Relaxed structures from a DFT study of the reaction O-H* + HfCl4 → O-HfCl3* + HCl (first ligand exchange) on α-cristobalite SiO2(101) with 2.4 OSiMe3 and 2.4 OH per nm²

They can include metastable forms and reference structures, such as a clean host or a free molecule. Learned potentials proposed many of the starting structures, and made any amorphous part.

A slab (C12Cl3H47HfO64Si36), relaxed in r2SCAN+rVV10 with the first 40 atoms held:
163
Lattice="12.8567 0 0 -2.0524 12.6918 0 0 0 25" pbc="T T F"
H 7.08 2.814 6
H 3.353 5.987 6
H -0.375 9.16 6
H 8.755 12.333 6
H 1.73 0.184 6.474
H 10.859 3.357 6.474
H 7.132 6.53 6.474
H 3.405 9.703 6.474
O 5.86 1.102 7.332
O 2.133 4.275 7.332
O 11.262 7.448 7.332
O 7.535 10.621 7.332
Si 6.589 2.542 7.355
Si 2.862 5.715 7.355
Si -0.866 8.888 7.355
Si 8.264 12.061 7.355
Si 2.254 0.295 7.843
O 9.267 0.518 7.774
Si 11.383 3.467 7.843
O 5.539 3.691 7.774
Si 7.656 6.64 7.843
O 1.812 6.864 7.774
Si 3.929 9.813 7.843
O 10.941 10.037 7.774
O 0 2.816 7.898
O 9.129 5.989 7.898
O 5.402 9.162 7.898
O 1.675 12.335 7.898
Si 5.232 0.017 8.345
O 2.383 1.84 8.29
Si 1.505 3.19 8.345
O 11.512 5.013 8.29
Si 10.634 6.363 8.345
O 7.785 8.186 8.29
Si 6.907 9.536 8.345
O 4.058 11.358 8.29
O 7.806 2.577 8.414
O 4.078 5.75 8.414
O 0.351 8.923 8.414
O 9.481 12.096 8.414
Si 9.106 1.722 8.838
Si 5.378 4.895 8.84
Si 1.648 8.066 8.839
Si 10.777 11.234 8.849
O 10.411 2.672 8.864
O 6.682 5.847 8.864
O 2.954 9.017 8.865
O -0.776 12.192 8.868
O 5.25 0.636 9.842
O 10.692 6.996 9.831
O 6.925 10.168 9.84
O 1.513 3.8 9.851
O 8.919 1.117 10.317
O 5.191 4.294 10.322
O 1.439 7.453 10.313
O 10.582 10.615 10.328
O 9.759 5.005 11.233
O 5.937 8.186 11.212
O 2.146 11.388 11.242
Si 4.87 0.161 11.341
Si 10.334 6.513 11.33
Si 6.55 9.677 11.334
O 0.593 1.873 11.358
Si 1.196 3.375 11.379
O 7.458 3.811 11.625
O 3.687 6.902 11.596
O 11.152 0.602 11.667
Si 2.195 7.494 11.737
O -0.078 10.043 11.717
Si 9.63 1.137 11.764
Si 5.937 4.318 11.753
Si -1.589 10.604 11.792
O 3.784 1.157 12.005
O 9.193 7.472 11.951
O 5.445 10.638 12.023
O 0.116 4.361 12.063
Si 5.144 7.204 12.227
O 6.189 0.191 12.265
Si 12.622 0.846 12.28
O 2.545 3.447 12.262
Si 8.932 4.053 12.251
O 11.639 6.598 12.272
O 2.281 9.005 12.305
O 7.85 9.707 12.278
Si 1.412 10.367 12.266
O 9.673 2.628 12.382
O 5.948 5.812 12.381
O -1.511 12.12 12.372
O 8.79 0.16 12.72
O 5.139 3.317 12.728
O 1.376 6.58 12.771
O 10.404 9.673 12.783
Si 3.736 2.527 12.857
Si 0 5.742 12.904
Si 9.042 8.799 12.875
Si 5.362 12.02 12.871
O 8.9 4.689 13.74
O 5.058 7.845 13.713
O 12.538 1.427 13.803
H 4.741 8.75 13.796
O 1.416 10.929 13.782
H 8.504 5.558 13.854
H 0.829 11.643 14.044
H 6.556 2.103 14.419
O 3.475 2.208 14.416
H 3.27 5.382 14.393
O 8.721 8.329 14.369
H -0.077 8.545 14.425
O 5.124 11.708 14.428
O -0.223 5.481 14.473
H 4.886 4.798 14.804
H 11.087 8.239 14.817
H 8.236 1.824 14.885
Cl 8.753 11.664 15.019
C 7.2 1.75 15.228
H 0.773 3.351 15.214
C 3.869 4.919 15.182
C -0.757 8.201 15.21
H 6.834 6.056 15.331
Hf 12.286 0.661 15.531
H 6.427 9.986 15.454
H 4.353 0.173 15.573
Si 3.235 3.25 15.696
Si 4.779 12.686 15.744
Si -0.245 6.513 15.788
H 2.149 7.156 15.838
Si 8.053 8.126 15.877
H 3.915 5.615 16.019
H 8.4 5.621 16.041
H 5.621 8.506 15.979
H -0.688 8.926 16.025
H 7.101 2.447 16.063
C 1.407 3.125 16.072
C 7.578 6.335 16.082
C 6.506 9.127 16.119
H 2.827 11.261 16.081
C 3.014 12.33 16.201
Cl -0.746 12.156 16.264
H 1.295 2.083 16.405
H 10.468 5.59 16.617
C 1.436 6.748 16.557
H 1.083 3.74 16.91
C 11.473 5.715 17.021
H 1.865 5.85 16.998
H 9.599 9.684 17.017
H 6.895 12.183 16.995
Cl 11.092 1.951 17.058
H 5.185 2.558 17.089
H 7.095 6.221 17.057
H 10.201 8.032 17.141
H 6.496 9.505 17.142
C 4.114 2.694 17.234
C 9.302 8.642 17.156
C 5.834 12.276 17.223
H 2.82 12.592 17.242
H 11.84 4.718 17.275
H 1.322 7.485 17.357
H 3.698 1.766 17.627
H 5.502 11.362 17.715
H 7.773 0.404 17.94
H 11.405 6.29 17.947
H 3.978 3.468 17.997
H 8.852 8.553 18.149

A slab (C12Cl3H47HfO64Si36), relaxed in r2SCAN+rVV10 with the first 40 atoms held:
163
Lattice="12.8567 0 0 -2.0524 12.6918 0 0 0 25" pbc="T T F"
H 7.08 2.814 6
H 3.353 5.987 6
H -0.375 9.16 6
H 8.755 12.333 6
H 1.73 0.184 6.474
H 10.859 3.357 6.474
H 7.132 6.53 6.474
H 3.405 9.703 6.474
O 5.86 1.102 7.332
O 2.133 4.275 7.332
O 11.262 7.448 7.332
O 7.535 10.621 7.332
Si 6.589 2.542 7.355
Si 2.862 5.715 7.355
Si -0.866 8.888 7.355
Si 8.264 12.061 7.355
Si 2.254 0.295 7.843
O 9.267 0.518 7.774
Si 11.383 3.467 7.843
O 5.539 3.691 7.774
Si 7.656 6.64 7.843
O 1.812 6.864 7.774
Si 3.929 9.813 7.843
O 10.941 10.037 7.774
O 0 2.816 7.898
O 9.129 5.989 7.898
O 5.402 9.162 7.898
O 1.675 12.335 7.898
Si 5.232 0.017 8.345
O 2.383 1.84 8.29
Si 1.505 3.19 8.345
O 11.512 5.013 8.29
Si 10.634 6.363 8.345
O 7.785 8.186 8.29
Si 6.907 9.536 8.345
O 4.058 11.358 8.29
O 7.806 2.577 8.414
O 4.078 5.75 8.414
O 0.351 8.923 8.414
O 9.481 12.096 8.414
Si 9.106 1.722 8.839
Si 5.378 4.895 8.84
Si 1.648 8.066 8.839
Si 10.777 11.233 8.849
O 10.411 2.672 8.864
O 6.682 5.847 8.864
O 2.954 9.017 8.865
O -0.777 12.192 8.867
O 5.247 0.639 9.841
O 10.698 6.996 9.831
O 6.923 10.168 9.84
O 1.511 3.797 9.851
O 8.917 1.117 10.317
O 5.193 4.294 10.323
O 1.439 7.454 10.313
O 10.581 10.614 10.328
O 9.75 5.008 11.225
O 5.925 8.195 11.217
O 2.143 11.394 11.246
Si 4.867 0.168 11.341
Si 10.329 6.514 11.328
Si 6.544 9.683 11.336
O 0.59 1.875 11.369
Si 1.191 3.378 11.38
O 7.456 3.808 11.635
O 3.682 6.9 11.608
O 11.15 0.6 11.665
Si 2.191 7.498 11.74
O -0.078 10.042 11.718
Si 9.63 1.141 11.764
Si 5.936 4.321 11.755
Si -1.591 10.603 11.792
O 9.186 7.478 11.937
O 3.781 1.165 12.006
O 5.444 10.65 12.023
O 0.111 4.368 12.055
Si 5.141 7.207 12.232
O 6.187 0.203 12.262
Si 12.617 0.844 12.285
O 2.54 3.455 12.262
Si 8.933 4.055 12.251
O 11.625 6.596 12.283
O 2.28 9.01 12.305
O 7.845 9.71 12.281
Si 1.41 10.371 12.267
O 9.679 2.633 12.378
O 5.951 5.818 12.378
O -1.513 12.119 12.374
O 8.788 0.17 12.724
O 5.133 3.327 12.732
O 1.364 6.59 12.773
O 10.401 9.67 12.781
Si 3.731 2.536 12.858
Si -0.007 5.743 12.905
Si 9.038 8.798 12.87
Si 5.359 12.032 12.872
O 8.911 4.696 13.738
O 5.062 7.841 13.722
O 12.524 1.415 13.811
H 4.726 8.738 13.815
O 1.414 10.929 13.785
H 8.5 5.558 13.855
H 0.853 11.667 14.039
H 6.56 2.119 14.401
O 3.465 2.217 14.417
H 3.156 5.397 14.389
O 8.719 8.316 14.361
O 5.116 11.724 14.428
O -0.219 5.466 14.472
H -0.07 8.524 14.471
H 4.795 4.851 14.761
H 11.081 8.226 14.815
H 8.236 1.844 14.885
Cl 8.749 11.641 15.022
C 7.196 1.77 15.218
H 0.739 3.308 15.22
C 3.784 4.947 15.162
C -0.773 8.175 15.233
H 6.779 6.074 15.257
H 6.398 9.958 15.347
Hf 12.288 0.632 15.536
H 4.347 0.199 15.562
Si 6.824 0.017 15.74
Si 3.203 3.264 15.689
Si -0.29 6.475 15.803
Si 8.021 8.117 15.856
H 7.088 2.471 16.049
H 3.834 5.641 16
H 8.304 5.604 16.035
C 7.498 6.337 16.038
H 2.088 7.151 15.974
H 5.602 8.548 16.049
C 1.38 3.082 16.073
H -0.72 8.889 16.059
C 6.502 9.164 16.085
H 2.816 11.29 16.088
Cl -0.744 12.114 16.246
C 3.005 12.361 16.196
H 1.308 2.028 16.38
H 10.394 5.534 16.524
C 1.358 6.693 16.644
H 1.041 3.668 16.927
C 11.383 5.648 16.971
H 6.97 6.237 16.992
H 9.577 9.632 17.034
H 6.883 12.204 16.994
Cl 11.099 1.887 17.096
H 5.181 2.632 17.069
H 1.788 5.782 17.056
H 10.155 7.969 17.139
H 6.549 9.639 17.065
C 4.108 2.744 17.225
H 11.743 4.645 17.208
C 9.265 8.592 17.156
C 5.823 12.307 17.222
H 2.81 12.634 17.234
H 1.2 7.387 17.477
H 3.719 1.811 17.632
H 5.485 11.4 17.724
H 7.769 0.442 17.931
H 11.277 6.193 17.911
H 3.963 3.522 17.981
H 8.804 8.495 18.143

A slab (C12Cl3H47HfO64Si36), relaxed in r2SCAN+rVV10 with the first 40 atoms held:
163
Lattice="12.8567 0 0 -2.0524 12.6918 0 0 0 25" pbc="T T F"
H 7.08 2.814 6
H 3.353 5.987 6
H -0.375 9.16 6
H 8.755 12.333 6
H 1.73 0.184 6.474
H 10.859 3.357 6.474
H 7.132 6.53 6.474
H 3.405 9.703 6.474
O 5.86 1.102 7.332
O 2.133 4.275 7.332
O 11.262 7.448 7.332
O 7.535 10.621 7.332
Si 6.589 2.542 7.355
Si 2.862 5.715 7.355
Si -0.866 8.888 7.355
Si 8.264 12.061 7.355
Si 2.254 0.294 7.843
O 9.266 0.518 7.774
Si 11.383 3.467 7.843
O 5.539 3.691 7.774
Si 7.656 6.64 7.843
O 1.812 6.864 7.774
Si 3.929 9.813 7.843
O 10.942 10.037 7.774
O 0 2.816 7.898
O 9.129 5.989 7.898
O 5.402 9.162 7.898
O 1.675 12.335 7.898
Si 5.232 0.017 8.345
O 2.383 1.84 8.29
Si 1.505 3.19 8.345
O 11.512 5.013 8.29
Si 10.634 6.363 8.345
O 7.785 8.186 8.29
Si 6.907 9.536 8.345
O 4.058 11.358 8.29
O 7.806 2.577 8.414
O 4.078 5.75 8.414
O 0.351 8.923 8.414
O 9.48 12.096 8.414
Si 9.106 1.722 8.839
Si 5.378 4.895 8.84
Si 1.648 8.066 8.839
Si 10.777 11.234 8.849
O 10.411 2.672 8.865
O 6.682 5.847 8.865
O 2.955 9.017 8.866
O -0.777 12.193 8.868
O 5.249 0.64 9.841
O 10.697 6.996 9.831
O 6.924 10.165 9.842
O 1.509 3.799 9.851
O 8.917 1.117 10.317
O 5.192 4.293 10.323
O 1.441 7.455 10.314
O 10.582 10.614 10.328
O 9.752 5.007 11.226
O 5.933 8.19 11.225
O 2.15 11.39 11.241
Si 4.871 0.165 11.339
Si 10.331 6.513 11.328
Si 6.549 9.68 11.339
O 0.591 1.874 11.366
Si 1.193 3.377 11.38
O 7.456 3.804 11.63
O 3.686 6.901 11.604
O 11.152 0.598 11.662
Si 2.195 7.497 11.739
O -0.074 10.044 11.714
Si 9.631 1.139 11.763
Si 5.936 4.316 11.755
Si -1.587 10.603 11.79
O 9.189 7.475 11.94
O 3.784 1.158 12.007
O 5.449 10.646 12.026
O 0.116 4.365 12.064
Si 8.932 4.053 12.248
Si 5.143 7.202 12.236
O 6.191 0.199 12.261
Si 12.619 0.843 12.282
O 2.545 3.451 12.258
O 11.629 6.594 12.28
O 2.283 9.008 12.306
O 7.851 9.71 12.282
Si 1.415 10.37 12.264
O 9.68 2.631 12.377
O 5.951 5.811 12.381
O -1.511 12.119 12.372
O 8.791 0.168 12.724
O 5.135 3.319 12.732
O 1.37 6.588 12.772
O 10.408 9.669 12.78
Si 3.732 2.53 12.857
Si -0.003 5.745 12.907
Si 9.045 8.798 12.871
Si 5.363 12.029 12.872
O 8.904 4.693 13.736
O 5.06 7.831 13.728
O 12.524 1.416 13.807
H 4.725 8.728 13.824
O 1.418 10.933 13.78
H 8.492 5.555 13.85
H 0.851 11.666 14.033
H 6.58 2.099 14.374
O 3.458 2.209 14.414
H 3.199 5.391 14.408
O 8.733 8.32 14.364
O 5.12 11.723 14.429
O -0.218 5.479 14.476
H -0.065 8.549 14.47
H 4.826 4.818 14.79
H 11.09 8.241 14.821
H 8.242 1.852 14.916
Cl 8.754 11.642 15.03
C 7.193 1.768 15.215
H 0.736 3.318 15.196
C 3.813 4.926 15.183
C -0.762 8.194 15.235
H 6.792 6.071 15.274
H 6.387 9.923 15.298
Hf 12.284 0.645 15.536
H 4.346 0.195 15.568
Si 6.825 0.014 15.74
Si 3.197 3.249 15.691
Si -0.267 6.497 15.802
H 2.118 7.157 15.919
Si 8.033 8.122 15.858
H 7.047 2.476 16.033
H 3.865 5.613 16.027
H 8.334 5.614 16.026
C 7.521 6.34 16.044
C 1.368 3.106 16.059
H 5.615 8.548 16.088
H -0.709 8.906 16.062
C 6.511 9.169 16.073
H 2.822 11.28 16.066
C 3.007 12.349 16.193
Cl -0.744 12.145 16.264
H 1.271 2.065 16.401
H 10.426 5.569 16.571
C 1.395 6.721 16.612
H 1.033 3.726 16.891
C 11.424 5.682 16.998
H 1.826 5.816 17.037
H 7.011 6.234 17.007
H 9.573 9.646 17.045
H 6.577 9.695 17.026
H 6.884 12.21 17.001
Cl 11.081 1.913 17.075
H 5.139 2.564 17.101
C 4.066 2.697 17.236
H 11.783 4.678 17.236
H 10.163 7.988 17.154
C 9.268 8.604 17.164
C 5.823 12.311 17.226
H 2.811 12.604 17.236
H 1.258 7.434 17.431
H 3.65 1.767 17.626
H 5.483 11.407 17.733
H 7.766 0.45 17.93
H 11.339 6.236 17.935
H 3.921 3.47 17.997
H 8.801 8.503 18.148

A slab (C12Cl3H47HfO64Si36), relaxed in r2SCAN+rVV10 with the first 40 atoms held:
163
Lattice="12.8567 0 0 -2.0524 12.6918 0 0 0 25" pbc="T T F"
H 7.08 2.814 6
H 3.353 5.987 6
H -0.375 9.16 6
H 8.755 12.333 6
H 1.73 0.184 6.474
H 10.859 3.357 6.474
H 7.132 6.53 6.474
H 3.405 9.703 6.474
O 5.86 1.102 7.332
O 2.133 4.275 7.332
O 11.262 7.448 7.332
O 7.535 10.621 7.332
Si 6.589 2.542 7.355
Si 2.862 5.715 7.355
Si -0.866 8.888 7.355
Si 8.264 12.061 7.355
Si 2.254 0.295 7.843
O 9.267 0.518 7.774
Si 11.383 3.467 7.843
O 5.539 3.691 7.774
Si 7.656 6.64 7.843
O 1.812 6.864 7.774
Si 3.929 9.813 7.843
O 10.941 10.037 7.774
O 0 2.816 7.898
O 9.129 5.989 7.898
O 5.402 9.162 7.898
O 1.675 12.335 7.898
Si 5.232 0.017 8.345
O 2.383 1.84 8.29
Si 1.505 3.19 8.345
O 11.512 5.013 8.29
Si 10.634 6.363 8.345
O 7.785 8.186 8.29
Si 6.907 9.536 8.345
O 4.058 11.358 8.29
O 7.806 2.577 8.414
O 4.078 5.75 8.414
O 0.351 8.923 8.414
O 9.481 12.096 8.414
Si 9.106 1.722 8.839
Si 5.378 4.895 8.839
Si 1.648 8.066 8.839
Si 10.777 11.234 8.849
O 10.411 2.672 8.864
O 6.682 5.847 8.864
O 2.954 9.017 8.865
O -0.776 12.192 8.868
O 5.251 0.636 9.842
O 10.69 6.996 9.832
O 6.926 10.166 9.84
O 1.514 3.8 9.851
O 8.919 1.117 10.318
O 5.188 4.294 10.321
O 1.441 7.454 10.313
O 10.581 10.614 10.327
O 9.754 5.005 11.233
O 5.94 8.184 11.216
O 2.147 11.384 11.238
Si 4.869 0.158 11.339
Si 10.332 6.512 11.33
Si 6.551 9.675 11.335
O 0.59 1.871 11.351
Si 1.194 3.373 11.379
O 7.455 3.804 11.621
O 3.689 6.902 11.6
O 11.15 0.601 11.671
Si 2.196 7.493 11.738
O -0.078 10.041 11.715
Si 9.628 1.138 11.766
Si 5.935 4.313 11.751
Si -1.589 10.604 11.791
O 3.78 1.151 12.003
O 9.193 7.473 11.954
O 5.446 10.637 12.02
O 0.115 4.358 12.065
Si 5.147 7.201 12.23
O 6.186 0.187 12.266
Si 12.622 0.846 12.278
O 2.542 3.44 12.265
Si 8.926 4.051 12.25
O 11.639 6.595 12.27
O 2.279 9.004 12.308
O 7.851 9.707 12.281
Si 1.412 10.366 12.264
O 9.672 2.629 12.384
O 5.949 5.807 12.381
O -1.509 12.121 12.369
O 8.786 0.162 12.72
O 5.136 3.312 12.725
O 1.377 6.577 12.77
O 10.405 9.675 12.783
Si 3.734 2.521 12.857
Si -0.001 5.74 12.903
Si 9.044 8.8 12.877
Si 5.362 12.018 12.871
O 8.886 4.691 13.737
O 5.065 7.838 13.719
O 12.544 1.431 13.799
H 8.483 5.558 13.846
H 4.748 8.743 13.806
O 1.415 10.932 13.779
H 0.839 11.657 14.034
H 6.596 2.075 14.368
O 3.476 2.196 14.416
H 3.33 5.364 14.403
O 8.726 8.332 14.372
H -0.081 8.549 14.399
O 5.126 11.701 14.427
O -0.226 5.485 14.473
H 4.929 4.756 14.842
H 11.091 8.247 14.823
H 8.249 1.835 14.942
Cl 8.754 11.679 15.018
C 7.194 1.745 15.221
H 0.781 3.357 15.19
C 3.908 4.894 15.203
C -0.747 8.212 15.199
H 6.848 6.06 15.359
Hf 12.284 0.679 15.532
H 6.435 9.987 15.456
H 4.351 0.169 15.576
Si 3.239 3.234 15.7
Si 4.777 12.682 15.741
Si -0.227 6.527 15.781
H 2.174 7.143 15.775
Si 8.067 8.135 15.884
H 7.029 2.453 16.036
H 3.948 5.59 16.04
H 8.427 5.633 16.046
H 5.633 8.507 15.987
H -0.664 8.942 16.007
C 1.405 3.137 16.057
C 7.602 6.343 16.1
C 6.516 9.131 16.124
H 2.827 11.252 16.063
C 3.013 12.32 16.196
Cl -0.755 12.173 16.283
H 1.279 2.101 16.403
C 1.468 6.763 16.516
H 10.494 5.629 16.66
H 1.079 3.767 16.883
Cl 11.081 1.98 17.042
C 11.509 5.745 17.04
H 1.892 5.87 16.973
H 9.616 9.703 17.007
H 6.889 12.159 16.986
H 5.155 2.497 17.122
H 7.133 6.227 17.082
H 10.218 8.052 17.144
H 6.504 9.514 17.146
C 4.084 2.652 17.248
C 9.319 8.663 17.156
C 5.832 12.276 17.22
H 2.82 12.569 17.241
H 11.871 4.747 17.295
H 1.377 7.522 17.3
H 3.645 1.729 17.627
H 5.486 11.375 17.727
H 7.793 0.415 17.926
H 3.949 3.423 18.013
H 11.466 6.329 17.962
H 8.872 8.582 18.151
